Relaxed structures: I41/amd Sn(110) on P4/nmm ZrSiS(001)

10 cells of Sn(110) on 10 of ZrSiS(001), with [1-10] along [120]; the film is strained by −0.5% and −4.0% in the plane and +2.1% along its normal. The learned potential PET-MAD placed the film on the substrate, for up to three pairs of terminations. DFT then relaxed up to 6 Å on each side of the interface, with the rest of the substrate held and the rest of the film rigid, and the same atoms of each slab alone.

The interface (S40Si40Sn60Zr40), relaxed in r2SCAN+rVV10:
180
Lattice="3.5438 7.0876 0 -14.1752 7.0876 0 0 0 40.96" pbc="T T F"
S -5.315 3.546 6.797
S -1.771 3.546 6.797
S 1.773 3.546 6.797
S -12.402 7.09 6.797
S -8.859 7.09 6.797
S -5.315 7.09 6.797
S -1.771 7.09 6.797
S 1.773 7.09 6.797
S -8.859 10.634 6.797
S -5.315 10.634 6.797
Zr -3.542 1.774 7.753
Zr 0.002 1.774 7.753
Zr -10.63 5.317 7.753
Zr -7.086 5.317 7.753
Zr -3.542 5.317 7.753
Zr 0.002 5.317 7.753
Zr -10.63 8.861 7.753
Zr -7.086 8.861 7.753
Zr -3.542 8.861 7.753
Zr -10.63 12.405 7.753
Si -0.002 0.001 9.914
Si -1.772 1.772 9.915
Si -7.09 3.544 9.914
Si -3.546 3.545 9.914
Si -0.002 3.545 9.914
Si -8.86 5.315 9.915
Si -5.316 5.316 9.915
Si -1.772 5.316 9.915
Si 1.772 5.316 9.915
Si -10.633 7.088 9.914
Si -7.09 7.088 9.914
Si -3.546 7.088 9.914
Si -0.002 7.088 9.914
Si -12.403 8.859 9.915
Si -8.86 8.859 9.915
Si -5.316 8.859 9.915
Si -1.772 8.859 9.915
Si -10.633 10.632 9.914
Si -7.09 10.632 9.914
Si -8.86 12.403 9.915
Zr -5.316 3.544 12.075
Zr -1.772 3.544 12.075
Zr 1.772 3.544 12.075
Zr -12.403 7.088 12.075
Zr -8.859 7.088 12.075
Zr -5.316 7.088 12.075
Zr -1.772 7.088 12.075
Zr 1.772 7.088 12.075
Zr -8.86 10.631 12.075
Zr -5.316 10.631 12.075
S -3.544 1.772 12.959
S 0 1.772 12.959
S -10.631 5.316 12.959
S -7.088 5.316 12.959
S -3.544 5.316 12.959
S 0 5.316 12.959
S -10.631 8.86 12.959
S -7.088 8.859 12.959
S -3.544 8.86 12.959
S -10.631 12.403 12.959
S -5.316 3.544 14.942
S -1.772 3.544 14.942
S 1.772 3.544 14.942
S -12.403 7.088 14.942
S -8.859 7.088 14.942
S -5.316 7.088 14.942
S -1.772 7.088 14.942
S 1.772 7.088 14.942
S -8.86 10.631 14.942
S -5.316 10.631 14.942
Zr -3.544 1.772 15.826
Zr 0 1.772 15.826
Zr -10.631 5.316 15.826
Zr -7.088 5.316 15.826
Zr -3.544 5.316 15.826
Zr 0 5.316 15.826
Zr -10.631 8.86 15.826
Zr -7.088 8.859 15.826
Zr -3.544 8.86 15.826
Zr -10.631 12.403 15.826
Si -1.772 1.768 18.001
Si -7.08 3.545 18.006
Si -3.545 3.545 17.996
Si 0.002 3.543 17.997
Si -8.858 5.314 18.01
Si -5.312 5.317 18.015
Si -1.771 5.32 18.002
Si 1.769 5.316 18.011
Si -10.638 7.087 18.011
Si -7.082 7.088 18.012
Si -3.539 7.09 18.006
Si 0 7.088 18.006
Si 3.54 7.085 18.005
Si -12.407 8.857 18.015
Si -8.861 8.86 18.011
Si -5.313 8.859 18.016
Si -1.768 8.859 18.011
Si -10.638 10.63 18.006
Si -7.088 10.631 18.016
Si -8.862 12.403 18.016
Zr -1.771 3.544 20.132
Zr -5.305 3.539 20.176
Zr 1.763 3.548 20.176
Zr -12.427 7.093 20.187
Zr -8.861 7.087 20.155
Zr -5.29 7.081 20.187
Zr -1.769 7.088 20.172
Zr 1.771 7.088 20.17
Zr -8.885 10.63 20.172
Zr -5.291 10.632 20.17
S -3.521 1.773 21.118
S -0.02 1.803 21.102
S -7.08 5.345 21.128
S -3.522 5.286 21.105
S -0.019 5.315 21.121
S -10.639 8.831 21.13
S -7.093 8.878 21.13
S -3.522 8.86 21.113
S -10.654 12.406 21.11
S -7.082 12.381 21.129
Sn -5.037 3.126 23.642
Sn 1.533 3.967 23.644
Sn -1.832 6.476 23.708
Sn -12.848 7.095 23.671
Sn -4.829 7.086 23.675
Sn 1.874 7.739 23.715
Sn -9.776 10.283 23.734
Sn -9.993 6.062 23.847
Sn -4.344 11.02 23.754
Sn -7.648 8.186 23.869
Sn -0.414 2.758 25.579
Sn -3.111 4.377 25.569
Sn -6.155 5.489 25.722
Sn -2.957 8.565 25.714
Sn -11.534 8.723 25.704
Sn -11.197 12.733 25.713
Sn 0.016 7.108 25.939
Sn -5.861 9.7 25.886
Sn -8.271 11.627 25.852
Sn -8.854 7.11 26.453
Sn -0.499 0.781 27.885
Sn -3.342 2.218 27.875
Sn -0.158 4.91 27.876
Sn -2.999 6.345 27.886
Sn -6.085 3.497 27.963
Sn -11.932 6.548 27.985
Sn -5.744 7.665 27.987
Sn -8.799 9.495 28.05
Sn -11.588 10.714 27.96
Sn -8.877 4.732 28.06
Sn -1.754 3.568 30.038
Sn -4.589 4.985 30.038
Sn -7.424 6.403 30.038
Sn 1.436 6.403 30.038
Sn -10.259 7.82 30.038
Sn -1.399 7.82 30.038
Sn -13.094 9.238 30.038
Sn -4.234 9.238 30.038
Sn -7.069 10.655 30.038
Sn -9.904 12.073 30.038
Sn -1.931 1.442 32.192
Sn -4.766 2.86 32.192
Sn -7.601 4.277 32.192
Sn 1.258 4.277 32.192
Sn -10.437 5.695 32.192
Sn -1.577 5.695 32.192
Sn -13.271 7.113 32.192
Sn -4.412 7.113 32.192
Sn -7.247 8.53 32.192
Sn -10.082 9.948 32.192
Sn -0.335 2.858 34.248
Sn -3.17 4.275 34.248
Sn -6.005 5.693 34.248
Sn -8.84 7.11 34.248
Sn 0.019 7.11 34.248
Sn -11.675 8.528 34.248
Sn -2.816 8.528 34.248
Sn -5.651 9.945 34.248
Sn -8.486 11.363 34.248
Sn -11.321 12.78 34.248

The strained slab of I41/amd Sn(110) alone (Sn60), relaxed in r2SCAN+rVV10:
60
Lattice="3.5438 7.0876 0 -14.1752 7.0876 0 0 0 24" pbc="T T F"
Sn -1.543 0.786 6.769
Sn -4.378 2.203 6.769
Sn -7.213 3.621 6.769
Sn 1.646 3.621 6.769
Sn -10.048 5.038 6.769
Sn -1.189 5.038 6.769
Sn -12.883 6.456 6.769
Sn -4.024 6.456 6.769
Sn -6.859 7.873 6.769
Sn -9.694 9.29 6.769
Sn -0.506 2.708 8.754
Sn -3.341 4.125 8.754
Sn -6.176 5.543 8.754
Sn 2.684 5.543 8.754
Sn -9.011 6.96 8.754
Sn -0.151 6.96 8.754
Sn -11.846 8.378 8.754
Sn -2.986 8.378 8.754
Sn -5.821 9.795 8.754
Sn -8.656 11.213 8.754
Sn -0.166 0.406 10.971
Sn -3.001 1.824 10.971
Sn -5.836 3.241 10.971
Sn -8.671 4.659 10.971
Sn 0.188 4.659 10.971
Sn -11.507 6.076 10.971
Sn -2.647 6.076 10.971
Sn -5.482 7.494 10.971
Sn -8.317 8.912 10.971
Sn -11.152 10.329 10.971
Sn -1.754 3.574 13.023
Sn -4.589 4.992 13.023
Sn -7.424 6.409 13.023
Sn 1.435 6.409 13.023
Sn -10.259 7.827 13.023
Sn -1.4 7.827 13.023
Sn -13.094 9.245 13.023
Sn -4.235 9.245 13.023
Sn -7.07 10.662 13.023
Sn -9.905 12.08 13.023
Sn -1.932 1.449 15.177
Sn -4.767 2.867 15.177
Sn -7.602 4.284 15.177
Sn 1.258 4.284 15.177
Sn -10.437 5.702 15.177
Sn -1.578 5.702 15.177
Sn -13.272 7.119 15.177
Sn -4.413 7.119 15.177
Sn -7.248 8.537 15.177
Sn -10.083 9.954 15.177
Sn -0.335 2.864 17.234
Sn -3.171 4.282 17.234
Sn -6.005 5.699 17.234
Sn -8.841 7.117 17.234
Sn 0.019 7.117 17.234
Sn -11.676 8.534 17.234
Sn -2.816 8.534 17.234
Sn -5.651 9.952 17.234
Sn -8.486 11.369 17.234
Sn -11.321 12.787 17.234
